Relaxed crystal structures

Rb2NaScI6 (Fm-3m), relaxed in r2SCAN+rVV10:
{"group": "Fm-3m", "cell": {"a": 11.817}, "sites": [["Rb", "8c", 0.25, 0.25, 0.25], ["Na", "4a", 0, 0, 0], ["Sc", "4b", 0.5, 0.5, 0.5], ["I", "24e", 0.2578, 0, 0]]}

NaScIn2Cl6 (Fm-3m), relaxed in r2SCAN+rVV10:
{"group": "Fm-3m", "cell": {"a": 10.196}, "sites": [["In", "8c", 0.25, 0.25, 0.25], ["Na", "4a", 0, 0, 0], ["Sc", "4b", 0.5, 0.5, 0.5], ["Cl", "24e", 0.2585, 0, 0]]}

Cs2KScI6 (Fm-3m), relaxed in r2SCAN+rVV10:
{"group": "Fm-3m", "cell": {"a": 12.257}, "sites": [["Cs", "8c", 0.25, 0.25, 0.25], ["K", "4a", 0, 0, 0], ["Sc", "4b", 0.5, 0.5, 0.5], ["I", "24e", 0.2663, 0, 0]]}

ScIn2GaCl6 (Fm-3m), relaxed in r2SCAN+rVV10:
{"group": "Fm-3m", "cell": {"a": 10.476}, "sites": [["In", "8c", 0.25, 0.25, 0.25], ["Ga", "4a", 0, 0, 0], ["Sc", "4b", 0.5, 0.5, 0.5], ["Cl", "24e", 0.2646, 0, 0]]}

Cs2CuScI6 (Fm-3m), relaxed in r2SCAN+rVV10:
{"group": "Fm-3m", "cell": {"a": 11.486}, "sites": [["Cs", "8c", 0.25, 0.25, 0.25], ["Cu", "4a", 0, 0, 0], ["Sc", "4b", 0.5, 0.5, 0.5], ["I", "24e", 0.2485, 0, 0]]}
